Relaxed crystal structures

SnF4 (I4/mmm), relaxed in PBE:
{"group": "I4/mmm", "cell": {"a": 4.161, "c": 8.811}, "sites": [["Sn", "2a", 0, 0, 0], ["F", "4c", 0, 0.5, 0], ["F", "4e", 0, 0, 0.2154]]}

SnF2 (P41212), relaxed in PBE:
{"group": "P4_12_12", "cell": {"a": 5.288, "c": 8.59}, "sites": [["Sn", "4a", 0.0043, 0.0043, 0], ["F", "8b", 0.1433, 0.2627, 0.168]]}

SnF3 (Fm-3m), relaxed in PBE:
{"group": "Fm-3m", "cell": {"a": 8.802}, "sites": [["Sn", "4a", 0, 0, 0], ["Sn", "4b", 0.5, 0.5, 0.5], ["F", "24e", 0.228, 0, 0]]}

SnF3 (R-3), relaxed in PBE:
{"group": "R-3", "cell": {"a": 6.094, "c": 15.262}, "sites": [["Sn", "3a", 0, 0, 0], ["Sn", "3b", 0, 0, 0.5], ["F", "18f", 0.2138, 0.302, 0.0759]]}

SnF4 (I4122), relaxed in PBE:
{"group": "I4_122", "cell": {"a": 9.409, "c": 12.373}, "sites": [["Sn", "8d", 0.1265, 0.1265, 0], ["F", "8c", 0, 0, 0.1015], ["F", "8f", 0.2135, 0.25, 0.125], ["F", "16g", -0.0075, 0.2762, -0.0158]]}

SnF4 (C2/c), relaxed in PBE:
{"group": "C2/c", "cell": {"a": 10.778, "b": 8.195, "c": 12.013, "beta": 114.37}, "sites": [["Sn", "8f", 0.0645, 0.1275, -0.0717], ["F", "8f", 0.1066, 0.0187, 0.0985], ["F", "4c", 0.25, 0.25, 0], ["F", "4e", 0, -0.2169, 0.25], ["F", "8f", -0.019, 0.3117, -0.0361], ["F", "8f", 0.1486, -0.0451, -0.1208]]}

SnF4 (F222), relaxed in PBE:
{"group": "F222", "cell": {"a": 13.128, "b": 7.623, "c": 18.304}, "sites": [["Sn", "8e", 0.1284, 0, 0], ["Sn", "8h", 0.25, 0.25, 0.1581], ["F", "8g", 0, 0, 0.0685], ["F", "8i", 0.25, 0.0837, 0.25], ["F", "16k", 0.2275, 0.0352, 0.0882], ["F", "16k", 0.1371, 0.2478, -0.0122], ["F", "16k", 0.1064, 0.2791, 0.1538]]}

SnF3 (Imma), relaxed in PBE:
{"group": "Imma", "cell": {"a": 8.696, "b": 8.019, "c": 12.462}, "sites": [["Sn", "4a", 0, 0, 0], ["Sn", "4c", 0.25, 0.25, 0.25], ["F", "4e", 0, 0.25, -0.0477], ["F", "4e", 0, 0.25, 0.3017], ["F", "16j", 0.1604, 0.0497, 0.1076]]}
